Relaxed structures from a DFT study of Pd on Si's site paired with one Si vacancy in PdSi (Pnma)

They can include metastable forms and reference structures, such as a clean host or a free molecule. Learned potentials proposed many of the starting structures, and made any amorphous part.

A periodic cell (Pd49Si46), relaxed in r2SCAN:
95
Lattice="0 -10.3501 6.1305 0 10.3501 6.1305 -11.1664 0 -6.1305" pbc="T T T"
Pd -11.161 0.863 -4.967
Si -10.167 -2.593 -2.651
Si -10.255 0.85 -2.569
Si -10.167 4.314 -2.633
Pd -8.387 -4.332 -1.912
Pd -8.378 -0.838 -1.906
Pd -8.384 2.582 -1.883
Pd -11.163 -4.283 -1.182
Pd -11.155 -0.949 -1.205
Pd -5.592 -0.824 -1.215
Pd -5.594 2.625 -1.15
Si -7.436 -2.58 -0.487
Si -1.822 0.864 -0.457
Si -7.375 -6.045 -0.438
Si -7.371 0.862 -0.432
Si -7.433 4.277 -0.398
Si -9.364 -4.301 0.442
Si -9.382 -0.856 0.436
Si -3.79 -0.912 0.443
Si -9.355 6.039 0.434
Si -9.372 -7.755 0.452
Si -9.387 2.541 0.453
Si -3.763 2.582 0.462
Pd -5.604 -2.597 0.97
Pd -11.106 7.773 1.145
Pd -11.15 -6.046 1.172
Pd -5.564 -6.011 1.185
Pd -11.147 0.846 1.179
Pd -5.559 0.828 1.184
Pd -5.573 4.225 1.254
Pd -2.683 -2.613 1.775
Pd -8.399 -9.48 1.918
Pd -8.358 -6.024 1.885
Pd -8.357 -2.586 1.873
Pd -8.322 0.834 1.896
Pd -2.776 0.831 1.869
Pd -8.379 4.298 1.898
Pd -2.765 4.338 1.877
Pd -8.349 7.768 1.881
Si -0.989 -4.306 2.607
Si -6.556 6.018 2.605
Si -6.554 9.524 2.611
Si -6.562 -7.69 2.66
Si -6.398 -4.157 2.717
Si -6.41 -0.999 2.718
Si -1.009 -0.858 2.652
Si -6.557 2.521 2.66
Si -1.005 2.562 2.663
Si -4.587 -9.438 3.528
Si -4.604 -5.951 3.519
Si -10.183 -2.592 3.482
Pd -4.743 -2.566 3.519
Si -4.58 0.793 3.527
Si -10.181 0.856 3.461
Si -4.561 4.247 3.527
Si -10.219 4.318 3.499
Si -4.602 7.754 3.509
Pd -8.38 -4.293 4.229
Pd -8.388 -0.874 4.228
Pd -2.857 2.535 4.216
Pd -8.402 2.586 4.24
Pd -2.799 6.014 4.239
Pd -2.801 9.47 4.243
Pd -2.803 -7.714 4.254
Pd -2.762 -4.396 4.269
Pd -2.78 -0.684 4.281
Pd -0.016 -7.778 4.936
Pd -0.005 2.644 4.933
Pd -5.595 5.979 4.909
Pd -0.005 6.017 4.941
Pd -5.603 2.555 4.983
Pd -5.704 -4.478 5.137
Pd -5.69 -0.666 5.146
Si -1.89 -2.5 5.606
Si -1.79 -6.038 5.71
Si -7.316 -2.571 5.668
Si -7.436 0.896 5.743
Si -1.83 4.216 5.667
Si -1.778 7.746 5.657
Si -3.771 -4.287 6.531
Si -3.72 -0.793 6.538
Si -3.693 2.538 6.548
Si -9.357 -0.853 6.556
Si -3.789 6.047 6.56
Pd -5.559 -2.568 7.328
Pd -0.029 -2.561 7.291
Pd -0.003 4.282 7.302
Pd -5.584 0.969 7.391
Pd -2.792 -2.596 8.022
Pd -2.787 4.339 8.01
Pd -2.812 0.868 8.057
Si -0.99 -4.301 8.738
Si -1.032 -0.829 8.7
Si -1.02 2.539 8.707
Pd -0.009 -0.852 11.051

A periodic cell (Pd49Si46), relaxed in r2SCAN:
95
Lattice="0 -10.3501 6.1305 0 10.3501 6.1305 -11.1664 0 -6.1305" pbc="T T T"
Pd -11.159 0.875 -4.956
Si -10.122 -2.588 -2.615
Si -10.168 0.837 -2.623
Si -10.168 4.307 -2.625
Pd -8.431 -4.33 -1.944
Pd -8.431 -0.846 -1.944
Pd -8.393 2.564 -1.89
Pd -5.585 -0.764 -1.251
Pd -11.153 -4.285 -1.165
Pd -11.153 -0.89 -1.165
Pd -5.596 2.609 -1.175
Si -7.389 -5.951 -0.45
Si -7.389 0.775 -0.45
Si -1.827 0.857 -0.447
Si -7.419 4.271 -0.422
Si -9.339 -7.71 0.437
Si -9.252 -4.23 0.394
Si -3.855 -4.207 0.446
Si -3.856 -0.969 0.446
Si -9.252 -0.946 0.393
Si -9.339 2.534 0.437
Si -9.336 6.023 0.435
Si -3.779 2.555 0.459
Pd -5.716 -2.588 0.888
Pd -11.133 -6.011 1.177
Pd -5.58 -5.979 1.179
Pd -11.133 0.835 1.177
Pd -5.58 0.803 1.179
Pd -5.571 4.228 1.229
Pd -11.159 4.299 1.175
Pd -11.07 7.762 1.166
Pd -2.641 -2.588 1.806
Pd -8.361 -9.446 1.868
Pd -8.351 -6.011 1.895
Pd -8.41 -2.588 1.915
Pd -8.351 0.835 1.895
Pd -2.791 0.797 1.87
Pd -8.361 4.27 1.868
Pd -2.773 4.305 1.898
Pd -8.331 7.762 1.878
Si -6.563 -7.694 2.638
Si -0.972 -4.298 2.631
Si -0.972 -0.877 2.631
Si -6.563 2.518 2.638
Si -0.986 2.594 2.617
Si -6.571 6.023 2.635
Si -6.571 9.501 2.635
Si -6.47 -4.121 2.657
Si -6.47 -1.055 2.657
Pd -4.771 -2.588 3.437
Si -4.588 -9.433 3.502
Si -4.62 -5.941 3.507
Si -10.184 -2.588 3.509
Si -4.62 0.765 3.507
Si -10.168 0.867 3.506
Si -10.167 4.338 3.507
Si -4.588 4.257 3.502
Si -4.655 7.762 3.559
Pd -2.798 -7.728 4.241
Pd -8.397 -4.316 4.243
Pd -8.397 -0.86 4.243
Pd -8.393 2.61 4.24
Pd -2.798 2.552 4.241
Pd -2.792 6.05 4.237
Pd -2.792 9.474 4.237
Pd -2.766 -4.403 4.276
Pd -2.766 -0.773 4.276
Pd -5.585 5.938 4.88
Pd -0.006 -7.745 4.959
Pd -5.596 2.565 4.955
Pd -0.007 2.57 4.959
Pd -0.01 6.022 4.96
Pd -5.706 -4.467 5.107
Pd -5.706 -0.709 5.107
Si -1.868 -2.588 5.644
Si -1.787 -6.047 5.718
Si -7.336 -2.588 5.666
Si -7.419 0.903 5.709
Si -1.787 0.871 5.718
Si -1.827 4.317 5.683
Si -1.772 7.762 5.68
Si -3.802 -4.311 6.552
Si -3.802 -0.865 6.553
Si -9.336 -0.849 6.566
Si -3.779 2.619 6.589
Pd -5.571 -2.588 7.321
Pd -0.021 -2.588 7.305
Pd -5.571 0.946 7.36
Pd -2.808 -2.588 8.028
Pd -2.773 0.87 8.029
Pd -2.791 4.377 8.001
Si -0.986 2.58 8.747
Si -0.99 -4.303 8.751
Si -0.99 -0.873 8.751
Pd -0.01 -0.847 11.09

A periodic cell (Pd49Si46), relaxed in r2SCAN:
95
Lattice="0 -10.3501 6.1305 0 10.3501 6.1305 -11.1664 0 -6.1305" pbc="T T T"
Pd -11.16 0.85 -4.954
Si -10.171 -2.577 -2.635
Si -10.176 0.881 -2.62
Si -10.131 4.325 -2.608
Pd -8.391 -4.312 -1.903
Pd -8.391 -0.816 -1.908
Pd -8.442 2.589 -1.927
Pd -11.153 -4.292 -1.177
Pd -5.598 -0.809 -1.217
Pd -5.595 2.569 -1.174
Si -7.421 -2.565 -0.502
Si -7.386 -6.035 -0.444
Si -1.824 0.87 -0.445
Si -7.388 0.955 -0.444
Si -9.341 -4.283 0.436
Si -3.809 -0.907 0.449
Si -9.343 -0.835 0.417
Si -9.262 2.632 0.412
Si -9.238 5.978 0.376
Si -9.351 -7.753 0.459
Si -3.791 2.584 0.454
Pd -5.609 -2.608 0.979
Pd -11.132 -6.028 1.184
Pd -5.577 -6.008 1.178
Pd -5.58 0.841 1.192
Pd -11.138 0.875 1.175
Pd -11.146 4.319 1.172
Pd -11.096 7.741 1.154
Pd -5.562 4.204 1.271
Pd -2.697 -2.604 1.798
Pd -8.355 -2.542 1.838
Pd -8.371 -9.507 1.872
Pd -8.341 -6.008 1.881
Pd -8.358 0.838 1.896
Pd -2.785 0.834 1.877
Pd -8.389 4.306 1.908
Pd -2.748 4.306 1.909
Pd -8.357 7.771 1.894
Si -0.985 -4.307 2.621
Si -0.999 -0.894 2.614
Si -6.601 2.552 2.623
Si -0.974 2.589 2.632
Si -6.593 5.97 2.562
Si -6.561 9.511 2.605
Si -6.575 -7.681 2.691
Si -6.41 -1.02 2.712
Si -6.453 -4.199 2.755
Si -4.594 -9.438 3.515
Si -10.162 -2.588 3.475
Pd -4.777 -2.634 3.541
Si -4.618 0.784 3.517
Si -10.169 0.851 3.505
Si -10.183 4.317 3.5
Si -4.597 4.261 3.501
Si -4.619 7.762 3.501
Si -4.655 -5.963 3.576
Pd -2.789 -7.729 4.243
Pd -8.452 -4.264 4.172
Pd -8.391 -0.892 4.228
Pd -2.804 2.564 4.246
Pd -2.804 6.038 4.232
Pd -2.805 9.482 4.233
Pd -2.759 -4.443 4.273
Pd -2.775 -0.77 4.272
Pd -8.401 2.574 4.251
Pd 0.001 -0.858 4.948
Pd -5.601 5.99 4.891
Pd -0.005 -7.771 4.967
Pd -5.603 2.558 4.959
Pd -0.004 2.606 4.971
Pd -0.011 6.035 4.95
Pd -5.71 -0.695 5.128
Pd -5.774 -4.54 5.166
Si -1.893 -2.609 5.622
Si -1.785 -6.06 5.728
Si -7.34 -2.659 5.656
Si -7.431 0.88 5.72
Si -1.793 0.884 5.716
Si -1.815 4.316 5.694
Si -1.783 7.756 5.672
Si -3.834 -4.352 6.535
Si -9.338 -0.893 6.546
Si -3.8 -0.861 6.554
Si -3.782 2.616 6.586
Si -3.813 6.061 6.564
Pd -5.587 -2.609 7.328
Pd -0.025 -2.579 7.282
Pd -5.58 0.967 7.377
Pd -2.798 -2.599 8.006
Pd -2.778 0.872 8.03
Pd -2.806 4.347 8.02
Si -0.986 -4.303 8.747
Si -0.999 -0.862 8.734
Si -0.977 2.599 8.752
Pd -0.013 -0.873 11.075

A periodic cell (Pd49Si46), relaxed in r2SCAN:
95
Lattice="0 -10.3501 6.1305 0 10.3501 6.1305 -11.1664 0 -6.1305" pbc="T T T"
Si -10.18 -2.588 -2.669
Si -10.218 0.861 -2.625
Si -10.17 4.325 -2.634
Pd -8.396 -4.329 -1.91
Pd -8.396 -0.847 -1.91
Pd -8.396 2.593 -1.887
Pd -5.603 -0.824 -1.215
Pd -5.601 2.603 -1.162
Si -7.431 -2.588 -0.477
Si -1.829 0.768 -0.457
Si -7.378 -6.032 -0.438
Si -7.378 0.856 -0.438
Si -7.44 4.292 -0.396
Si -9.366 -4.287 0.436
Si -3.72 -0.951 0.391
Si -9.366 -0.888 0.436
Si -3.764 2.539 0.442
Si -9.373 6.06 0.431
Si -9.369 -7.742 0.46
Si -9.37 2.566 0.46
Pd -5.594 -2.588 0.972
Pd -11.152 -6.017 1.172
Pd -5.563 -5.98 1.181
Pd -11.152 0.842 1.172
Pd -5.563 0.805 1.181
Pd -0.003 0.832 1.176
Pd -11.096 7.762 1.176
Pd -5.577 4.208 1.251
Pd -2.721 -2.588 1.8
Pd -8.381 -9.478 1.903
Pd -8.355 -6.008 1.887
Pd -8.374 -2.587 1.894
Pd -8.355 0.832 1.887
Pd -2.787 0.838 1.885
Pd -8.382 4.302 1.902
Pd -2.768 4.274 1.869
Pd -8.315 7.762 1.893
Si -6.565 -7.684 2.648
Si -1.021 -4.256 2.582
Si -1.021 -0.92 2.582
Si -6.565 2.508 2.648
Si -0.986 2.582 2.615
Si -6.553 6.011 2.614
Si -6.553 9.514 2.614
Si -6.409 -4.157 2.717
Si -6.409 -1.019 2.717
Si -4.572 -9.459 3.518
Si -4.603 -5.966 3.519
Si -10.219 -2.588 3.546
Pd -4.76 -2.588 3.529
Si -10.17 0.849 3.496
Si -4.603 0.791 3.518
Si -10.218 4.314 3.505
Si -4.572 4.282 3.518
Si -4.572 7.762 3.522
Pd -2.804 -7.768 4.249
Pd -8.375 -4.289 4.232
Pd -8.375 -0.886 4.232
Pd -8.396 2.581 4.244
Pd -2.804 2.592 4.248
Pd -2.864 6.033 4.192
Pd -2.864 9.49 4.192
Pd -2.762 -4.423 4.274
Pd -2.762 -0.753 4.274
Pd -0.001 -4.29 4.937
Pd -0.001 -0.886 4.937
Pd -5.603 5.998 4.916
Pd -0.004 5.984 4.927
Pd -0.013 -7.789 4.957
Pd -5.601 2.571 4.969
Pd -0.013 2.612 4.957
Pd -5.697 -4.5 5.141
Pd -5.697 -0.675 5.141
Si -1.88 -2.588 5.621
Si -1.791 -6.075 5.703
Si -7.315 -2.588 5.676
Si -7.44 0.883 5.735
Si -1.792 0.899 5.703
Si -1.829 4.406 5.674
Si -3.72 6.125 6.521
Si -3.779 -4.331 6.554
Si -9.373 -0.886 6.562
Si -3.779 -0.845 6.554
Si -3.764 2.635 6.572
Pd -5.554 -2.588 7.333
Pd -0.016 -2.588 7.283
Pd -0.003 4.342 7.307
Pd -5.577 0.967 7.381
Pd -2.778 -2.588 8.005
Pd -2.768 0.9 8
Pd -2.788 4.337 8.016
Si -0.987 2.592 8.745
Si -1.008 -4.283 8.786
Si -1.007 -0.893 8.785
Pd -0.004 -0.809 11.058

A periodic cell (Pd49Si46), relaxed in r2SCAN:
95
Lattice="0 -10.3501 6.1305 0 10.3501 6.1305 -11.1664 0 -6.1305" pbc="T T T"
Pd -11.109 0.869 -5.002
Si -10.271 -2.529 -2.68
Si -10.301 0.791 -2.661
Si -10.181 4.287 -2.645
Pd -8.402 -4.312 -1.91
Pd -8.398 -0.847 -1.903
Pd -8.409 2.565 -1.887
Pd -11.157 -4.308 -1.164
Pd -5.573 -0.818 -1.208
Pd -5.598 2.612 -1.164
Pd -11.139 -0.886 -1.146
Si -7.435 -2.581 -0.491
Si -7.382 -6.027 -0.445
Si -7.391 0.85 -0.439
Si -1.808 0.843 -0.415
Si -7.431 4.269 -0.409
Si -9.351 -4.309 0.441
Si -3.804 -4.264 0.441
Si -9.359 -0.877 0.447
Si -3.777 2.571 0.441
Si -9.365 6.055 0.427
Si -9.388 -7.763 0.457
Si -3.752 -0.892 0.502
Si -9.358 2.579 0.458
Pd -5.612 -2.569 0.976
Pd -11.062 7.741 1.109
Pd -11.153 -6.061 1.177
Pd -5.576 -6 1.182
Pd -5.588 0.818 1.177
Pd -11.142 0.872 1.187
Pd -11.156 4.346 1.169
Pd -5.58 4.218 1.25
Pd -2.699 -2.642 1.778
Pd -8.386 -9.493 1.912
Pd -8.355 -6.037 1.886
Pd -8.352 -2.594 1.884
Pd -8.357 0.847 1.898
Pd -2.788 0.902 1.852
Pd -8.376 4.322 1.898
Pd -2.777 4.285 1.898
Pd -8.355 7.772 1.896
Si -0.98 -4.213 2.624
Si -0.982 2.497 2.618
Si -6.566 6.021 2.612
Si -6.56 9.513 2.622
Si -6.575 -7.703 2.654
Si -6.403 -4.154 2.718
Si -6.43 -1.002 2.725
Si -6.557 2.509 2.659
Si -4.583 -9.454 3.511
Si -4.595 -5.963 3.517
Si -10.178 -2.603 3.486
Pd -4.744 -2.559 3.52
Si -4.586 0.752 3.505
Si -10.178 0.87 3.506
Si -10.218 4.348 3.487
Si -4.588 4.267 3.527
Si -4.591 7.776 3.498
Pd -2.804 -7.755 4.233
Pd -8.386 -4.309 4.229
Pd -8.404 -0.874 4.241
Pd -8.397 2.597 4.245
Pd -2.801 6.053 4.227
Pd -2.796 9.485 4.223
Pd -2.762 -4.398 4.27
Pd -2.76 -0.744 4.267
Pd -2.801 2.535 4.253
Pd -0.021 -7.738 4.927
Pd -5.593 6.008 4.911
Pd -0.015 6.001 4.911
Pd -5.599 2.55 4.972
Pd -0.006 2.602 4.97
Pd -5.703 -4.492 5.131
Pd -5.729 -0.681 5.143
Si -1.841 -2.55 5.565
Si -1.803 -6.057 5.708
Si -7.34 -2.588 5.678
Si -1.75 0.842 5.677
Si -7.448 0.898 5.74
Si -1.82 4.309 5.671
Si -1.769 7.779 5.695
Si -3.773 -4.321 6.545
Si -3.776 -0.856 6.506
Si -9.393 -0.868 6.581
Si -3.763 2.605 6.584
Pd -5.568 -2.589 7.326
Pd -0.015 -2.611 7.297
Pd -5.579 0.959 7.379
Pd -2.785 -2.577 7.984
Pd -2.769 0.859 8.006
Pd -2.78 4.356 7.996
Si -1 -4.327 8.732
Si -0.985 -0.874 8.735
Si -0.989 2.609 8.739
Pd -0.02 -0.862 11.064

A periodic cell (Pd49Si46), relaxed in r2SCAN:
95
Lattice="0 -10.3501 6.1305 0 10.3501 6.1305 -11.1664 0 -6.1305" pbc="T T T"
Pd -11.157 0.842 -4.974
Si -10.183 -2.592 -2.648
Si -10.211 0.859 -2.633
Si -10.166 4.327 -2.624
Pd -8.393 -4.337 -1.918
Pd -8.419 -0.847 -1.925
Pd -8.392 2.584 -1.892
Pd -5.607 -0.839 -1.234
Pd -5.59 2.58 -1.164
Si -7.414 -2.577 -0.502
Si -7.37 -6.039 -0.445
Si -7.358 0.831 -0.437
Si -1.9 0.801 -0.416
Si -7.423 4.278 -0.409
Si -9.351 -4.293 0.426
Si -3.783 -4.191 0.444
Si -9.366 -0.876 0.425
Si -9.353 2.56 0.447
Si -9.35 6.046 0.425
Si -9.364 -7.753 0.451
Si -3.766 2.477 0.461
Pd -5.623 -2.648 0.98
Pd -11.098 7.778 1.136
Pd -11.148 -6.05 1.172
Pd -5.572 -5.974 1.188
Pd -11.151 0.859 1.165
Pd -5.573 0.865 1.204
Pd -5.575 4.198 1.242
Pd -11.159 4.342 1.169
Pd -2.639 -2.569 1.823
Pd -8.372 -9.479 1.898
Pd -8.353 -6.017 1.881
Pd -8.37 -2.577 1.867
Pd -8.362 0.833 1.883
Pd -2.726 0.835 1.915
Pd -8.377 4.301 1.893
Pd -2.773 4.272 1.894
Pd -8.345 7.759 1.881
Si -1.038 -4.26 2.6
Si -6.374 -1.007 2.636
Si -1.022 -0.879 2.61
Si -1.011 2.561 2.617
Si -6.546 6.005 2.606
Si -6.553 9.508 2.636
Si -6.551 -7.693 2.652
Si -6.41 -4.152 2.723
Si -6.566 2.511 2.655
Si -4.607 -5.98 3.525
Si -10.175 -2.581 3.478
Pd -4.728 -2.567 3.498
Si -4.585 0.76 3.477
Si -10.177 0.851 3.497
Si -10.208 4.304 3.506
Si -4.596 4.263 3.52
Si -4.567 7.794 3.545
Si -4.56 -9.496 3.557
Pd -2.802 -7.733 4.233
Pd -8.382 -4.293 4.223
Pd -8.364 -0.876 4.209
Pd -8.396 2.582 4.24
Pd -2.793 6.023 4.213
Pd -2.772 9.476 4.204
Pd -2.777 -4.439 4.287
Pd -2.767 -0.758 4.284
Pd -2.808 2.593 4.273
Pd -0.003 -4.306 4.94
Pd -0.01 -0.881 4.943
Pd -5.583 6.008 4.896
Pd -0.017 6.059 4.939
Pd -0.023 -7.789 4.958
Pd -5.6 2.539 4.972
Pd -0.008 2.601 4.955
Pd -5.701 -4.481 5.129
Pd -5.694 -0.677 5.128
Si -1.891 -2.601 5.621
Si -1.811 -6.087 5.728
Si -7.314 -2.574 5.667
Si -7.421 0.885 5.731
Si -1.806 0.898 5.718
Si -1.828 4.34 5.696
Si -1.862 7.807 5.693
Si -9.336 -0.866 6.543
Si -3.792 -4.345 6.563
Si -3.784 -0.853 6.562
Si -3.783 2.621 6.596
Pd -5.564 -2.582 7.339
Pd -0.022 -2.598 7.275
Pd -5.569 0.945 7.397
Pd -2.785 -2.61 7.998
Pd -2.772 0.888 8.024
Pd -2.784 4.354 8.003
Si -0.989 -4.319 8.737
Si -1.002 -0.873 8.733
Si -0.983 2.599 8.751
Pd -0.007 -0.862 11.061

A periodic cell (Pd49Si46), relaxed in r2SCAN:
95
Lattice="0 -10.3501 6.1305 0 10.3501 6.1305 -11.1664 0 -6.1305" pbc="T T T"
Pd -11.157 0.866 -4.975
Si -10.176 -2.582 -2.645
Si -10.21 0.85 -2.634
Si -10.166 4.311 -2.624
Pd -8.392 -4.327 -1.912
Pd -8.367 -0.845 -1.934
Pd -8.399 2.585 -1.889
Pd -11.159 -0.882 -1.193
Pd -5.594 -0.822 -1.224
Pd -5.602 2.604 -1.154
Si -7.413 -2.576 -0.498
Si -1.824 0.873 -0.457
Si -7.37 -6.041 -0.447
Si -7.375 0.85 -0.441
Si -7.426 4.287 -0.408
Si -9.353 -7.749 0.448
Si -9.361 -4.292 0.43
Si -9.348 -0.875 0.42
Si -3.794 -0.892 0.435
Si -9.338 6.048 0.423
Si -9.367 2.564 0.451
Si -3.78 2.588 0.462
Pd -5.6 -2.57 0.985
Pd -11.111 7.751 1.14
Pd -11.148 -6.01 1.172
Pd -5.572 -6.02 1.183
Pd -11.147 0.845 1.161
Pd -5.572 0.816 1.191
Pd -11.16 4.302 1.167
Pd -5.58 4.231 1.251
Pd -2.687 -2.595 1.777
Pd -8.388 -9.484 1.894
Pd -8.354 -6.012 1.883
Pd -8.349 -2.59 1.865
Pd -8.351 0.844 1.884
Pd -2.78 0.856 1.855
Pd -8.381 4.301 1.898
Pd -2.776 4.326 1.898
Pd -8.364 7.768 1.878
Si -6.504 9.509 2.544
Si -1.002 -4.301 2.617
Si -0.996 -0.877 2.606
Si -0.984 2.594 2.617
Si -6.562 6.008 2.621
Si -6.571 -7.693 2.664
Si -6.396 -4.159 2.715
Si -6.554 2.516 2.652
Si -6.407 -1.003 2.753
Si -4.583 -9.456 3.484
Si -4.607 -5.967 3.521
Si -10.181 -2.589 3.473
Pd -4.738 -2.557 3.537
Si -4.573 0.723 3.543
Si -10.181 0.855 3.496
Si -10.208 4.33 3.507
Si -4.597 4.259 3.53
Si -4.586 7.777 3.468
Pd -8.38 -4.281 4.226
Pd -8.421 -0.885 4.206
Pd -2.727 -0.756 4.235
Pd -8.397 2.58 4.239
Pd -2.8 2.553 4.233
Pd -2.813 9.488 4.228
Pd -2.812 -7.708 4.272
Pd -2.774 -4.406 4.26
Pd -2.81 6.003 4.258
Pd -0.012 -4.275 4.947
Pd -5.596 6.009 4.918
Pd -0.005 6.026 4.936
Pd -0.013 -7.754 4.954
Pd -5.594 2.523 4.958
Pd -0.023 2.574 4.957
Pd -5.699 -4.478 5.126
Pd -5.697 -0.664 5.151
Si -1.812 -6.021 5.729
Si -7.283 -2.544 5.667
Si -1.979 -2.523 5.658
Si -7.418 0.868 5.727
Si -1.834 4.277 5.693
Si -1.794 7.748 5.654
Si -1.874 0.82 5.755
Si -9.353 -0.869 6.543
Si -3.783 -4.239 6.554
Si -3.771 2.519 6.586
Si -3.801 6.054 6.579
Pd -0.016 -2.577 7.275
Pd -5.576 -2.655 7.351
Pd -5.591 1.007 7.39
Pd -2.735 -2.603 8.04
Pd -2.784 4.307 8.005
Pd -2.719 0.898 8.073
Si -1.019 -4.289 8.738
Si -1.034 -0.87 8.719
Si -1.002 2.577 8.754
Pd -0.029 -0.865 11.061

A periodic cell (Pd49Si46), relaxed in r2SCAN:
95
Lattice="0 -10.3501 6.1305 0 10.3501 6.1305 -11.1664 0 -6.1305" pbc="T T T"
Pd -11.127 0.851 -4.975
Si -10.175 -2.58 -2.642
Si -10.195 0.857 -2.636
Si -10.175 4.311 -2.63
Pd -8.392 -4.339 -1.912
Pd -8.379 -0.853 -1.918
Pd -8.397 2.586 -1.899
Pd -11.162 -4.301 -1.181
Pd -11.141 -0.869 -1.183
Pd -5.597 -0.844 -1.231
Pd -5.601 2.637 -1.168
Si -7.423 -2.595 -0.488
Si -7.364 -6.046 -0.442
Si -7.371 0.862 -0.444
Si -1.824 0.857 -0.424
Si -7.444 4.277 -0.401
Si -9.35 -7.748 0.446
Si -9.356 -4.291 0.441
Si -9.344 -0.871 0.437
Si -9.348 6.034 0.433
Si -3.834 -0.861 0.473
Si -3.803 2.523 0.491
Si -9.357 2.561 0.452
Pd -5.607 -2.585 0.988
Pd -11.153 -6.044 1.179
Pd -5.572 -5.971 1.209
Pd -5.6 0.82 1.165
Pd -5.588 4.202 1.25
Pd -11.163 4.315 1.169
Pd -11.107 7.771 1.151
Pd -2.698 -2.552 1.787
Pd -8.361 -9.483 1.893
Pd -8.356 -6.011 1.883
Pd -8.34 -2.577 1.871
Pd -8.352 0.845 1.878
Pd -2.774 0.822 1.855
Pd -8.372 4.291 1.899
Pd -2.786 4.279 1.896
Pd -8.347 7.756 1.873
Si -6.56 -7.689 2.649
Si -1.004 -4.29 2.612
Si -1.01 -0.854 2.63
Si -1.017 2.548 2.625
Si -6.549 5.979 2.624
Si -6.549 9.495 2.598
Si -6.419 -4.144 2.724
Si -6.304 -0.92 2.743
Si -6.481 2.446 2.702
Si -4.603 -9.443 3.523
Si -4.603 -5.951 3.519
Si -10.16 -2.577 3.477
Pd -4.744 -2.583 3.546
Si -10.174 0.856 3.485
Si -4.611 4.19 3.53
Si -10.201 4.31 3.503
Si -4.597 7.741 3.512
Pd -8.388 -4.281 4.227
Pd -8.382 -0.859 4.214
Pd -8.398 2.581 4.228
Pd -2.8 6.025 4.226
Pd -2.808 9.492 4.24
Pd -2.808 -7.753 4.256
Pd -2.762 -4.426 4.273
Pd -2.768 -0.807 4.28
Pd -2.802 2.623 4.265
Pd -5.589 5.976 4.918
Pd -0.006 6.044 4.939
Pd -0.015 -7.77 4.958
Pd -5.655 2.572 5.018
Pd -0.001 2.586 4.956
Pd -5.711 -4.506 5.138
Pd -5.747 -0.678 5.125
Si -7.289 -2.563 5.645
Si -1.887 -2.582 5.616
Si -1.809 -6.072 5.726
Si -7.408 0.906 5.719
Si -1.847 0.878 5.657
Si -1.818 4.315 5.688
Si -1.8 7.762 5.664
Si -9.335 -0.868 6.547
Si -3.811 -0.839 6.497
Si -3.785 2.581 6.55
Si -3.785 -4.335 6.56
Si -3.787 6.079 6.578
Pd -5.564 -2.627 7.342
Pd -0.024 -2.58 7.281
Pd -0.008 0.853 7.283
Pd -5.572 0.948 7.378
Pd -2.794 -2.574 8.003
Pd -2.782 0.865 8.029
Pd -2.784 4.316 8.005
Si -1 -4.304 8.732
Si -1.006 -0.861 8.739
Si -0.995 2.573 8.751
Pd -0.011 -0.864 11.068

A periodic cell (Pd49Si46), relaxed in r2SCAN:
95
Lattice="0 -10.3501 6.1305 0 10.3501 6.1305 -11.1664 0 -6.1305" pbc="T T T"
Pd -11.146 0.86 -4.964
Si -10.153 -2.586 -2.638
Si -10.188 0.844 -2.628
Si -10.17 4.318 -2.623
Pd -8.382 -4.324 -1.911
Pd -8.385 -0.865 -1.917
Pd -8.407 2.577 -1.908
Pd -11.157 -4.297 -1.18
Pd -11.145 -0.884 -1.164
Pd -5.605 -0.829 -1.248
Pd -5.605 2.663 -1.189
Si -7.362 -6.053 -0.452
Si -7.399 -2.578 -0.445
Si -7.391 0.854 -0.438
Si -1.825 0.865 -0.441
Si -7.462 4.267 -0.398
Si -9.338 -7.752 0.45
Si -9.358 -4.315 0.424
Si -3.805 -0.883 0.381
Si -9.364 2.575 0.439
Si -9.337 6.035 0.434
Si -3.825 -4.26 0.454
Si -9.307 -0.888 0.492
Si -3.776 2.544 0.458
Pd -5.553 -2.512 1.001
Pd -5.547 0.889 1.091
Pd -11.148 -6.052 1.181
Pd -5.574 -5.986 1.198
Pd -11.163 4.32 1.169
Pd -11.106 7.774 1.161
Pd -5.593 4.172 1.264
Pd -2.682 -2.563 1.782
Pd -8.367 -9.496 1.886
Pd -8.355 -6.004 1.881
Pd -8.368 -2.673 1.86
Pd -2.798 0.784 1.882
Pd -8.366 0.902 1.862
Pd -8.373 4.281 1.905
Pd -2.789 4.274 1.906
Pd -8.343 7.759 1.859
Si -6.572 -7.684 2.646
Si -0.999 -4.292 2.613
Si -0.969 -0.853 2.646
Si -1.017 2.557 2.624
Si -6.549 5.976 2.615
Si -6.556 9.502 2.589
Si -6.444 -4.097 2.688
Si -6.514 2.412 2.695
Si -4.843 -0.433 2.93
Si -4.607 -9.423 3.516
Si -4.621 -5.923 3.496
Si -10.148 -2.565 3.489
Si -10.152 0.829 3.492
Si -4.629 4.179 3.536
Si -10.19 4.308 3.51
Si -4.612 7.736 3.505
Pd -4.724 -2.673 3.577
Pd -2.801 -7.727 4.247
Pd -8.389 -4.283 4.237
Pd -8.399 2.561 4.239
Pd -2.811 6.014 4.234
Pd -2.817 9.49 4.211
Pd -2.748 -4.451 4.286
Pd -8.407 -0.873 4.263
Pd -2.768 -0.783 4.274
Pd -2.793 2.623 4.267
Pd -5.601 5.986 4.925
Pd -0.006 6.051 4.949
Pd -0.004 -7.783 4.959
Pd -5.658 2.55 5.013
Pd -0.005 2.579 4.957
Pd -5.713 -4.546 5.159
Pd -5.673 -0.688 5.152
Si -7.239 -2.557 5.586
Si -1.88 -2.597 5.633
Si -1.791 -6.078 5.734
Si -7.4 0.865 5.698
Si -1.83 0.895 5.689
Si -1.809 4.317 5.685
Si -1.793 7.754 5.652
Si -9.334 -0.872 6.535
Si -3.795 -4.35 6.57
Si -3.78 -0.846 6.562
Si -3.792 2.592 6.555
Pd -5.565 -2.623 7.338
Pd -0.027 -2.585 7.292
Pd -0.002 0.844 7.296
Pd -5.578 0.965 7.383
Pd -2.791 -2.607 8.015
Pd -2.776 0.887 8.038
Pd -2.785 4.335 7.996
Si -0.992 -4.312 8.747
Si -0.999 -0.867 8.742
Si -0.979 2.577 8.753
Pd -0.045 -0.862 11.084
